Relaxed structures from a DFT study of an O vacancy in a stack of amorphous Al2O3 between Pt(111) electrodes

They can include metastable forms and reference structures, such as a clean host or a free molecule. Learned potentials proposed many of the starting structures, and made any amorphous part.

A periodic cell (Al58O86Pt75), relaxed in r2SCAN:
219
Lattice="10.0476 0 0 0.3865 10.0402 0 0.6893 0.0438 27.5804" pbc="T T T"
Pt 5.793 3.1 0.03
Pt 8.656 3.87 0.029
Pt 1.254 4.505 0.034
Pt 10.161 9.226 0.02
Pt 7.847 1.155 0.09
Pt 0.471 1.817 0.103
Pt 3.082 2.51 0.074
Pt 6.603 5.829 0.054
Pt 2.001 7.201 0.055
Pt 4.661 7.874 0.16
Pt 8.135 5.372 2.241
Pt 8.867 8.054 2.249
Pt 6.513 0.009 2.269
Pt 4.656 2.017 2.35
Pt 7.363 2.698 2.314
Pt 5.402 4.672 2.275
Pt 0.773 6.03 2.342
Pt 6.173 7.369 2.319
Pt 9.279 0.666 2.371
Pt 1.952 1.338 2.401
Pt 10.071 3.351 2.365
Pt 2.713 4 2.391
Pt 3.456 6.664 2.376
Pt 1.544 8.711 2.359
Pt 4.218 9.388 2.394
Pt 7.688 6.878 4.497
Pt 8.443 9.563 4.537
Pt 0.746 0.216 4.621
Pt 6.168 1.518 4.618
Pt 8.886 2.199 4.601
Pt 4.237 3.54 4.611
Pt 6.928 4.185 4.553
Pt 9.616 4.889 4.564
Pt 2.263 5.579 4.613
Pt 4.98 6.225 4.561
Pt 10.358 7.586 4.564
Pt 5.758 8.907 4.605
Pt 3.45 0.887 4.654
Pt 1.526 2.897 4.708
Pt 3.031 8.253 4.651
Pt 6.496 5.754 6.738
Pt 8.442 3.709 6.806
Pt 3.794 5.088 6.828
Pt 9.181 6.449 6.779
Pt 7.268 8.478 6.799
Pt 9.994 9.155 6.812
Pt 4.974 0.422 6.939
Pt 7.663 1.087 6.858
Pt 0.379 1.764 6.927
Pt 5.755 3.059 6.891
Pt 1.089 4.453 6.895
Pt 1.83 7.119 6.872
Pt 4.58 7.77 6.851
Pt 2.64 9.792 6.935
Pt 3.083 2.406 6.994
Pt 7.998 5.249 9.017
Pt 8.789 8.042 9.013
Pt 9.124 0.681 9.124
Pt 5.305 4.598 9.107
Pt 0.647 6 9.134
Pt 3.402 6.636 9.133
Pt 6.124 7.229 9.053
Pt 4.194 9.319 9.14
Pt 9.871 3.302 9.189
Pt 2.603 4.009 9.21
Pt 1.462 8.715 9.167
Pt 1.796 1.383 9.302
Pt 6.899 10.002 9.297
Pt 4.56 1.952 9.357
Pt 7.194 2.633 9.381
O 6.378 7.033 11.129
Al 9.218 4.608 11.229
Al 3.635 5.261 11.273
O 10.186 6.086 11.338
O 1.201 8.66 11.257
Al 6.419 8.773 11.324
O 1.898 1.284 11.457
O 4.782 2.025 11.549
Al 6.327 3.02 11.927
Al 1.376 7.086 11.999
O 5.196 4.67 12.102
O 3.123 6.839 12.124
Al 3.543 0.894 12.188
O 7.636 4.411 12.176
O 4.969 9.371 12.212
O 2.743 4.13 12.337
Al 1.343 10.058 12.266
O 10.101 3.61 12.406
Al 6.564 5.936 12.494
O 7.73 1.927 12.554
O 7.7 8.807 12.576
Al 4.101 8.03 13.105
Al 7.669 0.335 13.179
O 9.824 9.842 13.199
Al 1.536 3.208 13.287
O 2.844 9.763 13.304
Al 4.177 3.731 13.379
Al 8.921 2.905 13.463
O 5.497 6.961 13.536
Al 9.021 7.899 13.569
O 8.058 6.405 13.663
O 0.778 7.414 13.677
O 2.997 2.135 13.799
O 5.631 2.797 13.808
O 10.261 1.849 14.196
O 4.028 4.961 14.608
O 7.053 0.565 14.849
O 1.467 4.144 14.846
O 3.517 7.725 14.82
Al 9.687 0.257 14.99
Al 2.568 0.798 14.993
O 8.656 3.77 14.976
Al 7.982 5.411 15.099
Al 1.798 7.961 15.058
Al 5.761 1.768 15.202
Al 5.01 6.594 15.224
O 9.044 8.649 15.201
O 1.609 9.672 15.427
O 4.315 0.666 15.618
O 6.394 5.444 15.796
Al 2.92 4.569 15.916
O 6.07 8.145 16.028
Al 10.219 4.226 16.081
O 9.313 5.808 16.172
Al 7.678 9.006 16.298
O 6.475 2.785 16.538
O 9.117 0.852 16.592
O 2.034 1.579 16.741
O 4.069 3.361 16.692
O 1.467 7.33 16.706
O 4.078 5.946 16.773
Al 5.152 9.452 16.839
Al 5.496 4.437 16.95
Al 8.038 2.224 17.087
O 1.628 4.563 17.183
Al 9.862 6.984 17.335
O 9.599 3.105 17.413
Al 10.517 1.515 17.521
O 6.776 10.061 17.491
Al 3.009 7.057 17.601
O 8.666 8.248 17.711
O 3.822 8.628 17.699
Al 3.357 2.173 17.753
O 4.296 0.753 18.46
O 5.813 4.901 18.663
O 7.68 1.965 18.799
O 10.009 5.98 18.77
Al 1.452 4.789 18.91
Al 6.139 1.02 19.061
O 2.588 6.172 19.062
O 10.423 1.23 19.247
O 2.893 2.973 19.211
Al 8.123 8.57 19.386
Al 3.919 9.291 19.424
O 7.474 6.939 19.738
Al 9.172 2.624 19.836
Al 5.804 6.367 19.811
O 4.589 7.613 19.948
O 2.216 8.764 19.907
Al 6.338 3.855 20.035
O 10.592 3.851 20.142
O 8.074 4.108 20.081
Al 8.85 5.71 20.073
O 5.431 2.368 20.182
O 7.02 9.783 20.215
O 9.408 9.184 20.378
Al 0.924 9.92 20.464
Al 3.646 2.16 20.607
Al 2.818 7.082 20.58
O 3.617 0.341 20.926
O 5.797 5.167 21.167
O 8.733 1.697 21.293
O 2.277 5.619 21.528
O 9.506 6.258 21.521
Al 7.784 0.167 21.637
Al 1.288 4.123 21.763
O 2.642 2.868 21.866
O 1.14 0.162 22.138
O 3.2 7.752 22.208
Al 3.169 9.497 22.277
O 10.021 3.544 22.829
O 8.695 8.947 22.815
Al 8.528 2.473 22.916
Al 6.172 5.312 22.911
Al 8.919 7.133 22.851
O 7.054 1.253 23.046
Al 2.91 6.153 23.151
O 7.141 6.819 23.18
O 7.412 4.033 23.336
O 4.726 2.732 23.598
Al 3.08 2.985 23.598
O 4.611 5.675 23.733
O 2.151 4.541 23.789
Al 1.091 0.618 23.982
O 9.372 1.268 24.039
O 3.32 9.985 23.954
O 9.902 6.72 24.203
Al 5.974 1.857 24.36
Al 9.097 9.683 24.398
O 1.747 2.206 24.505
Al 10.756 3.684 24.454
O 2.603 6.962 24.726
Al 6.892 7.484 24.843
O 10.8 9.208 24.803
Al 7.731 4.298 25.106
O 5.179 7.942 25.051
Al 0.977 7.474 25.279
Al 4.386 9.565 25.324
O 5.396 0.559 25.375
Al 4.194 6.443 25.399
O 7.981 8.742 25.376
O 9.402 3.967 25.476
O 7.08 5.868 25.538
O 6.777 2.912 25.558
Pt 4.534 5.227 27.492
Pt 10.113 6.605 27.513
Pt 8.149 8.591 27.537
Pt 3.435 9.921 27.544
Pt 5.761 0.528 27.563

A periodic cell (Al58O86Pt75), relaxed in r2SCAN:
219
Lattice="10.0476 0 0 0.3865 10.0402 0 0.6893 0.0438 27.5804" pbc="T T T"
Pt 5.892 3.006 0.034
Pt 8.757 3.798 0.025
Pt 1.358 4.446 0.032
Pt 10.248 9.161 0.025
Pt 7.945 1.082 0.082
Pt 0.58 1.757 0.069
Pt 3.187 2.453 0.054
Pt 6.709 5.746 0.064
Pt 2.11 7.139 0.062
Pt 4.77 7.793 0.162
Pt 8.309 5.336 2.24
Pt 9.475 0.625 2.349
Pt 4.841 1.982 2.333
Pt 7.545 2.669 2.289
Pt 0.203 3.317 2.345
Pt 5.572 4.645 2.282
Pt 6.351 7.339 2.318
Pt 9.052 8.01 2.263
Pt 7.111 10.016 2.281
Pt 2.137 1.303 2.375
Pt 2.885 3.967 2.385
Pt 0.946 5.987 2.356
Pt 3.63 6.624 2.381
Pt 1.731 8.666 2.358
Pt 4.421 9.357 2.371
Pt 7.169 4.178 4.539
Pt 7.926 6.86 4.503
Pt 8.697 9.537 4.55
Pt 0.996 0.2 4.605
Pt 3.718 0.874 4.616
Pt 6.424 1.514 4.597
Pt 9.118 2.171 4.556
Pt 4.48 3.523 4.576
Pt 9.857 4.862 4.579
Pt 2.513 5.547 4.624
Pt 5.235 6.208 4.573
Pt 0.572 7.559 4.559
Pt 3.314 8.251 4.606
Pt 6.031 8.906 4.601
Pt 1.756 2.857 4.667
Pt 7.986 1.028 6.825
Pt 6.059 3.051 6.828
Pt 8.769 3.692 6.777
Pt 4.112 5.076 6.807
Pt 6.861 5.746 6.767
Pt 9.569 6.425 6.795
Pt 2.168 7.099 6.837
Pt 4.89 7.749 6.826
Pt 7.599 8.42 6.83
Pt 10.31 9.108 6.793
Pt 5.283 0.415 6.914
Pt 0.665 1.75 6.91
Pt 3.37 2.414 6.91
Pt 1.405 4.441 6.894
Pt 2.952 9.794 6.874
Pt 5.724 4.584 9.038
Pt 8.476 5.256 9.026
Pt 9.542 0.59 9.102
Pt 7.674 2.591 9.114
Pt 3.755 6.617 9.112
Pt 6.495 7.203 9.069
Pt 9.211 7.961 9.063
Pt 1.823 8.597 9.114
Pt 4.536 9.273 9.091
Pt 2.257 1.308 9.208
Pt 10.34 3.29 9.184
Pt 3.002 3.984 9.153
Pt 7.257 9.945 9.244
Pt 5.006 1.951 9.27
Pt 1.1 5.959 9.377
O 6.514 7.194 11.142
O 2.478 1.298 11.273
Al 3.293 5.67 11.317
Al 6.578 8.909 11.339
Al 9.005 5.104 11.404
O 5.052 2.203 11.513
O 0.74 9.308 11.761
O 7.333 4.662 11.864
O 9.51 6.734 11.941
O 4.868 5.074 12.001
Al 6.4 3.184 12.106
Al 1.021 7.622 12.052
O 5.071 9.464 12.14
O 2.785 7.226 12.184
Al 1.316 0.535 12.305
Al 3.932 1.069 12.305
O 2.607 4.288 12.274
O 7.667 1.998 12.398
O 9.793 3.871 12.433
Al 6.299 6.08 12.474
O 7.826 8.993 12.647
Al 1.317 3.626 13.146
Al 3.988 8.284 13.161
Al 4.129 4.02 13.281
Al 7.29 0.537 13.382
Al 9.048 2.519 13.433
O 3.047 9.97 13.406
O 0.908 1.889 13.454
Al 8.779 7.634 13.471
O 5.315 7.145 13.555
O 5.771 3.426 13.82
O 7.698 6.264 13.765
O 3.585 2.227 13.903
O 10.598 7.645 13.878
O 8.816 0.893 14.156
O 6.028 0.73 14.506
O 3.77 5.153 14.562
O 1.325 4.144 14.827
Al 2.323 0.978 14.925
O 8.666 3.543 14.893
O 3.384 7.838 14.893
Al 5.189 2.141 15.071
Al 7.729 5.103 15.059
Al 1.694 8.015 15.136
Al 4.808 6.626 15.233
O 8.576 8.547 15.214
O 1.395 9.733 15.389
Al 9.711 9.893 15.375
Al 2.761 4.605 15.9
O 6.198 5.421 15.853
O 3.87 0.813 16.015
Al 10.05 4.119 16.072
O 9.073 5.647 16.131
O 5.741 8.045 16.157
O 6.299 2.786 16.54
O 3.946 3.334 16.506
Al 7.361 8.63 16.498
O 1.694 1.767 16.596
O 1.248 7.317 16.739
O 8.919 0.704 16.839
O 3.869 5.897 16.821
Al 4.918 9.461 16.916
Al 5.342 4.41 17.005
Al 7.796 2.11 17.136
O 1.442 4.546 17.149
Al 9.669 6.782 17.31
O 9.364 3.046 17.443
Al 3.261 1.966 17.494
O 6.652 9.939 17.508
Al 10.338 1.516 17.582
Al 2.801 7.01 17.645
O 3.575 8.582 17.749
O 8.472 8.02 17.779
O 4.203 0.593 18.541
O 5.668 4.798 18.719
O 9.8 5.819 18.756
O 7.481 1.919 18.868
Al 1.255 4.724 18.873
O 2.807 2.743 19.014
Al 5.997 0.889 19.118
O 2.364 6.103 19.087
O 10.313 1.161 19.289
Al 8.007 8.441 19.472
Al 3.775 9.17 19.467
O 7.325 6.83 19.83
Al 9.058 2.541 19.864
Al 5.66 6.24 19.878
O 4.437 7.478 19.953
O 2.076 8.662 19.975
Al 6.235 3.713 20.057
O 10.522 3.74 20.135
Al 8.704 5.616 20.118
O 5.3 2.25 20.218
O 7.971 4.007 20.163
O 6.922 9.674 20.274
O 9.309 9.095 20.399
Al 3.516 2.012 20.469
Al 10.863 9.851 20.512
Al 2.668 6.982 20.613
O 3.507 0.218 20.944
O 5.705 5.031 21.213
O 8.689 1.588 21.318
O 9.463 6.221 21.488
O 2.225 5.503 21.552
Al 7.704 0.084 21.674
Al 1.258 4 21.733
O 2.616 2.763 21.798
O 1.065 0.07 22.181
O 3.112 7.643 22.233
Al 3.09 9.385 22.297
O 10.006 3.443 22.825
Al 8.886 7.054 22.85
O 8.641 8.868 22.848
Al 8.503 2.381 22.935
Al 6.137 5.199 22.937
O 7.017 1.182 23.058
Al 2.883 6.038 23.169
O 7.115 6.714 23.192
O 7.414 3.95 23.348
Al 3.069 2.869 23.539
O 4.717 2.692 23.641
O 2.159 4.423 23.788
O 4.593 5.598 23.761
Al 1.059 0.524 24.006
O 3.298 9.883 23.965
O 9.339 1.186 24.076
O 9.894 6.628 24.173
Al 5.963 1.798 24.38
Al 10.766 3.58 24.439
Al 9.075 9.596 24.427
O 1.744 2.101 24.477
O 2.579 6.853 24.744
O 10.777 9.115 24.825
Al 6.889 7.392 24.854
Al 7.768 4.225 25.108
O 5.179 7.858 25.057
Al 0.954 7.371 25.268
Al 4.401 9.488 25.313
O 5.422 0.469 25.367
Al 4.179 6.369 25.412
O 7.99 8.634 25.411
O 9.441 3.904 25.479
O 6.818 2.835 25.559
O 7.135 5.792 25.561
Pt 4.64 5.159 27.502
Pt 10.223 6.544 27.519
Pt 5.809 0.454 27.576
Pt 8.227 8.511 27.555
Pt 3.52 9.85 27.554

A periodic cell (Al58O86Pt75), relaxed in HSE06:
219
Lattice="10.0476 0 0 0.3865 10.0402 0 0.6893 0.0438 27.5804" pbc="T T T"
Pt 5.073 0.389 0.011
Pt 5.848 2.948 0.012
Pt 8.758 3.834 -0.001
Pt 6.675 5.702 0.024
Pt 2.126 7.137 0.039
Pt 2.805 9.812 0.004
Pt 0.55 1.753 0.147
Pt 3.143 2.455 0.096
Pt 1.372 4.458 0.096
Pt 10.236 9.147 0.056
Pt 7.916 1.099 0.17
Pt 4.786 7.778 0.174
Pt 8.305 5.378 2.175
Pt 8.969 8.03 2.219
Pt 4.912 2.052 2.341
Pt 7.579 2.712 2.293
Pt 5.579 4.717 2.283
Pt 6.272 7.359 2.313
Pt 7.094 10.024 2.312
Pt 9.475 0.62 2.41
Pt 2.161 1.332 2.42
Pt 10.232 3.333 2.393
Pt 2.869 3.986 2.445
Pt 0.894 6.03 2.352
Pt 3.555 6.641 2.403
Pt 1.705 8.686 2.353
Pt 4.418 9.405 2.392
Pt 7.868 6.902 4.436
Pt 7.178 4.229 4.476
Pt 0.533 7.621 4.52
Pt 1.037 0.258 4.62
Pt 3.77 0.972 4.617
Pt 6.476 1.55 4.647
Pt 9.133 2.158 4.608
Pt 4.483 3.599 4.561
Pt 9.816 4.891 4.585
Pt 5.158 6.273 4.607
Pt 3.286 8.35 4.595
Pt 6.015 8.957 4.626
Pt 8.697 9.533 4.554
Pt 1.741 2.897 4.732
Pt 2.442 5.62 4.66
Pt 6.859 5.796 6.715
Pt 9.551 6.495 6.733
Pt 6.056 3.115 6.792
Pt 8.746 3.693 6.77
Pt 4.071 5.13 6.82
Pt 2.145 7.175 6.827
Pt 4.845 7.777 6.831
Pt 7.567 8.467 6.82
Pt 10.331 9.187 6.755
Pt 5.242 0.469 6.942
Pt 7.953 1.038 6.857
Pt 3.391 2.494 6.93
Pt 1.356 4.5 6.921
Pt 2.929 9.894 6.88
Pt 0.677 1.833 6.965
Pt 5.702 4.586 8.996
Pt 8.442 5.305 8.973
Pt 9.178 8.021 9
Pt 4.486 9.272 9.045
Pt 9.489 0.656 9.061
Pt 7.628 2.644 9.13
Pt 3.713 6.635 9.146
Pt 6.454 7.216 9.069
Pt 1.783 8.591 9.096
Pt 2.205 1.371 9.245
Pt 10.293 3.367 9.241
Pt 2.989 4.032 9.16
Pt 7.214 9.959 9.239
Pt 4.976 1.946 9.298
Pt 1.058 5.986 9.345
O 6.499 7.175 11.11
O 2.483 1.284 11.264
Al 3.34 5.631 11.331
Al 6.588 8.891 11.326
Al 9.059 5.047 11.359
O 5.061 2.189 11.458
O 0.808 9.271 11.689
O 7.378 4.645 11.842
O 9.554 6.673 11.941
O 4.915 5.02 12.002
Al 1.05 7.59 12.03
Al 6.409 3.182 12.068
O 2.811 7.186 12.179
O 5.107 9.463 12.161
Al 1.34 0.501 12.305
Al 3.945 1.056 12.278
O 2.64 4.265 12.294
O 7.655 1.981 12.403
O 9.827 3.817 12.43
Al 6.335 6.059 12.454
O 7.85 8.961 12.622
Al 1.347 3.592 13.157
Al 4.009 8.259 13.153
Al 4.162 3.988 13.296
Al 7.319 0.502 13.372
Al 9.044 2.507 13.424
O 3.065 9.934 13.391
O 0.984 1.855 13.485
O 5.329 7.111 13.535
Al 8.808 7.602 13.45
O 5.802 3.387 13.805
O 7.713 6.246 13.755
O 3.645 2.182 13.882
O 10.619 7.657 13.852
O 8.882 0.849 14.08
O 6.131 0.697 14.574
O 3.8 5.116 14.574
O 1.345 4.128 14.832
Al 2.33 0.966 14.901
O 8.68 3.523 14.888
O 3.4 7.805 14.876
Al 5.237 2.103 15.062
Al 7.739 5.086 15.05
Al 1.713 8.002 15.119
Al 4.826 6.606 15.223
O 8.601 8.536 15.198
Al 9.738 9.882 15.347
O 1.419 9.713 15.384
Al 2.777 4.584 15.91
O 6.212 5.406 15.851
O 3.886 0.794 16.006
Al 10.064 4.106 16.065
O 9.085 5.631 16.115
O 5.757 8.04 16.141
O 6.31 2.782 16.532
O 3.95 3.318 16.525
Al 7.375 8.643 16.471
O 1.705 1.746 16.586
O 1.256 7.3 16.719
O 8.935 0.714 16.795
O 3.876 5.882 16.819
Al 4.931 9.442 16.916
Al 5.346 4.397 17
Al 7.808 2.104 17.122
O 1.444 4.54 17.151
Al 9.669 6.78 17.287
O 9.374 3.04 17.435
Al 3.27 1.934 17.483
O 6.665 9.92 17.511
Al 10.347 1.514 17.574
Al 2.803 6.995 17.636
O 3.588 8.559 17.745
O 8.483 8.023 17.759
O 4.222 0.556 18.538
O 5.662 4.788 18.721
O 9.777 5.827 18.744
O 7.493 1.901 18.85
Al 1.216 4.747 18.865
O 2.807 2.667 19.01
Al 6.009 0.874 19.109
O 2.345 6.103 19.081
O 10.295 1.148 19.281
Al 8.015 8.439 19.455
Al 3.786 9.148 19.464
O 7.318 6.831 19.806
Al 9.051 2.526 19.855
Al 5.663 6.227 19.875
O 4.432 7.453 19.949
O 2.085 8.654 19.972
Al 6.232 3.706 20.055
O 10.522 3.736 20.124
O 7.967 3.997 20.14
Al 8.684 5.613 20.108
O 5.31 2.237 20.204
O 6.934 9.666 20.271
O 9.313 9.084 20.399
Al 3.528 1.976 20.461
Al 10.868 9.836 20.503
Al 2.673 6.97 20.608
O 3.522 0.19 20.945
O 5.724 5.026 21.22
O 8.664 1.587 21.317
O 2.222 5.491 21.547
O 9.423 6.212 21.488
Al 7.703 0.073 21.673
Al 1.269 3.978 21.723
O 2.631 2.745 21.785
O 1.075 0.053 22.172
O 3.117 7.623 22.227
Al 3.096 9.363 22.296
O 10.006 3.424 22.812
O 8.622 8.858 22.849
Al 8.496 2.366 22.939
Al 8.864 7.046 22.852
Al 6.141 5.194 22.953
O 7.021 1.164 23.088
Al 2.889 6.016 23.162
O 7.101 6.712 23.217
O 7.417 3.94 23.368
Al 3.07 2.846 23.527
O 4.711 2.653 23.662
O 2.155 4.396 23.77
O 4.591 5.582 23.776
Al 1.06 0.504 23.995
O 3.301 9.857 23.969
O 9.345 1.171 24.069
O 9.865 6.637 24.179
Al 5.962 1.78 24.41
Al 10.765 3.546 24.421
Al 9.075 9.583 24.418
O 1.748 2.079 24.462
O 2.565 6.828 24.724
O 10.773 9.107 24.816
Al 6.882 7.385 24.884
Al 7.781 4.209 25.127
O 5.17 7.851 25.081
Al 0.95 7.365 25.253
Al 4.386 9.477 25.34
O 5.405 0.469 25.427
Al 4.156 6.367 25.425
O 7.979 8.646 25.429
O 9.462 3.879 25.489
O 6.82 2.828 25.577
O 7.135 5.777 25.569
Pt 4.624 5.16 27.539
Pt 10.239 6.556 27.495
Pt 8.253 8.497 27.512

A periodic cell (Al58O86Pt75), relaxed in HSE06:
219
Lattice="10.0476 0 0 0.3865 10.0402 0 0.6893 0.0438 27.5804" pbc="T T T"
Pt 5.865 2.998 0.038
Pt 8.75 3.874 0.008
Pt 6.685 5.735 0.007
Pt 2.139 7.154 0.019
Pt 2.833 9.829 0.032
Pt 1.362 4.455 0.101
Pt 4.821 7.779 0.105
Pt 10.271 9.156 0.078
Pt 7.926 1.114 0.172
Pt 0.534 1.759 0.223
Pt 3.135 2.458 0.182
Pt 8.239 5.331 2.189
Pt 8.844 8.024 2.205
Pt 6.913 9.977 2.24
Pt 5.523 4.596 2.272
Pt 0.839 6.044 2.312
Pt 6.171 7.281 2.284
Pt 4.773 1.966 2.405
Pt 7.489 2.645 2.357
Pt 10.158 3.323 2.436
Pt 3.5 6.606 2.358
Pt 1.574 8.683 2.385
Pt 4.265 9.323 2.391
Pt 9.334 0.62 2.47
Pt 2.021 1.282 2.522
Pt 2.799 3.933 2.495
Pt 7.658 6.845 4.421
Pt 7.018 4.156 4.535
Pt 4.949 6.185 4.545
Pt 10.324 7.6 4.541
Pt 8.472 9.535 4.534
Pt 9.663 4.888 4.554
Pt 2.247 5.585 4.586
Pt 3.017 8.257 4.64
Pt 5.781 8.867 4.567
Pt 0.792 0.197 4.733
Pt 3.525 0.87 4.695
Pt 6.3 1.494 4.654
Pt 9.039 2.187 4.708
Pt 4.312 3.502 4.669
Pt 1.645 2.855 4.87
Pt 6.457 5.772 6.68
Pt 9.125 6.487 6.723
Pt 7.288 8.513 6.743
Pt 8.454 3.713 6.829
Pt 3.754 5.137 6.797
Pt 1.776 7.163 6.844
Pt 4.583 7.831 6.822
Pt 5.044 0.417 6.874
Pt 7.757 1.113 6.877
Pt 5.778 3.068 6.899
Pt 1.061 4.523 6.898
Pt 10.036 9.21 6.854
Pt 2.657 9.812 6.985
Pt 0.544 1.835 7.121
Pt 3.253 2.359 7.259
Pt 5.273 4.662 9.037
Pt 7.954 5.334 8.962
Pt 3.374 6.784 9.049
Pt 6.103 7.304 9.013
Pt 8.795 8.172 8.97
Pt 0.603 6.168 9.122
Pt 4.23 9.479 9.1
Pt 6.498 0.096 9.217
Pt 9.095 0.804 9.171
Pt 9.786 3.443 9.233
Pt 2.553 4.181 9.16
Pt 1.538 8.943 9.256
Pt 7.138 2.724 9.407
Pt 1.679 1.645 9.602
Pt 4.43 2.071 9.596
Al 3.604 5.334 11.129
O 6.48 7.101 11.051
Al 6.412 8.844 11.184
Al 9.215 4.684 11.274
O 10.129 6.214 11.337
O 1.396 8.76 11.302
O 1.662 1.657 11.734
O 4.965 1.991 11.702
O 5.171 4.839 11.972
Al 1.361 7.156 12.023
Al 6.387 3.08 12.15
O 3.094 6.829 12.118
O 4.921 9.251 12.112
O 2.776 4.18 12.249
O 7.621 4.488 12.2
Al 1.076 0.125 12.335
Al 6.574 6.014 12.417
O 7.674 9.008 12.429
O 10.062 3.682 12.464
Al 4.098 0.849 12.801
O 7.712 1.874 13.007
Al 1.619 3.092 13.005
Al 4.144 7.94 13.054
O 9.973 9.755 13.19
Al 4.191 4.045 13.298
Al 9.004 8.13 13.367
Al 7.077 0.309 13.498
O 5.542 6.963 13.535
O 2.934 9.991 13.452
Al 9.061 2.837 13.571
O 8.1 6.582 13.645
O 0.74 7.453 13.734
O 5.668 3.287 13.881
O 3.264 2.254 13.981
O 5.5 0.707 14.112
O 10.463 1.791 14.212
O 3.899 5.189 14.561
O 1.448 4.069 14.752
O 3.54 7.804 14.782
Al 9.623 0.303 14.884
O 8.354 9.308 14.893
Al 2.266 0.967 15.031
O 8.681 3.77 15.01
Al 8.007 5.451 15.002
Al 1.826 7.986 15.061
Al 5.098 2.168 15.167
Al 5 6.618 15.217
O 1.447 9.642 15.51
Al 2.84 4.562 15.793
O 6.427 5.481 15.77
O 3.95 0.846 16.05
Al 10.23 4.224 16.033
O 5.952 8.131 16.033
O 9.34 5.846 16.097
O 8.979 0.992 16.44
Al 7.534 8.844 16.429
O 6.35 2.778 16.477
O 4.052 3.345 16.472
O 1.803 1.728 16.699
O 1.516 7.296 16.7
O 4.138 5.925 16.792
Al 5.033 9.451 16.834
Al 5.471 4.498 16.924
Al 7.942 2.36 17.021
O 1.627 4.594 17.111
O 9.526 3.171 17.436
Al 9.949 6.87 17.355
Al 10.344 1.539 17.497
Al 3.341 2.03 17.542
O 6.68 9.989 17.489
Al 3.033 6.989 17.627
O 8.711 8.187 17.612
O 3.8 8.584 17.746
O 4.235 0.752 18.605
O 7.63 1.959 18.73
O 5.812 4.858 18.657
O 10.051 5.912 18.775
Al 1.611 4.575 18.877
O 2.899 2.968 19.011
Al 6.121 0.989 19.056
O 2.626 6.064 19.06
O 10.36 1.165 19.206
Al 8.151 8.512 19.364
Al 3.922 9.217 19.469
O 7.493 6.891 19.663
Al 9.158 2.584 19.816
Al 5.826 6.314 19.82
O 2.214 8.68 19.907
Al 6.353 3.809 20.021
Al 8.886 5.648 20.049
O 4.6 7.543 19.953
O 10.626 3.765 20.118
O 8.088 4.062 20.06
O 5.432 2.339 20.166
O 7.052 9.739 20.177
O 9.431 9.108 20.338
Al 3.639 2.06 20.429
Al 0.934 9.853 20.446
Al 2.818 7 20.574
O 3.611 0.261 20.951
O 5.848 5.12 21.173
O 8.694 1.646 21.264
O 2.284 5.552 21.515
O 9.469 6.209 21.513
Al 7.771 0.117 21.635
O 2.699 2.797 21.745
Al 1.319 4.045 21.745
O 1.152 0.083 22.123
O 3.215 7.669 22.197
Al 3.178 9.41 22.291
O 10.034 3.455 22.79
O 8.688 8.887 22.784
Al 8.531 2.403 22.909
Al 6.195 5.241 22.938
Al 8.901 7.071 22.852
O 7.064 1.183 23.065
Al 2.94 6.063 23.137
O 7.136 6.758 23.21
O 7.437 3.957 23.365
Al 3.109 2.876 23.496
O 4.747 2.66 23.63
O 2.167 4.425 23.703
O 4.627 5.602 23.752
Al 1.101 0.529 23.965
O 9.391 1.193 24.012
O 3.33 9.882 23.971
O 9.883 6.673 24.197
Al 5.992 1.793 24.398
O 1.786 2.111 24.429
Al 10.786 3.568 24.404
Al 9.111 9.608 24.369
O 2.59 6.849 24.701
O 10.806 9.136 24.785
Al 6.904 7.407 24.886
Al 7.793 4.207 25.136
O 5.185 7.872 25.073
Al 0.981 7.402 25.258
O 5.402 0.505 25.429
Al 4.176 6.381 25.427
O 7.996 8.689 25.366
Al 4.396 9.497 25.362
O 9.476 3.862 25.475
O 7.14 5.782 25.548
O 6.822 2.832 25.594
Pt 5.85 0.422 27.548
Pt 4.614 5.157 27.541
Pt 10.235 6.568 27.497
Pt 8.295 8.517 27.465
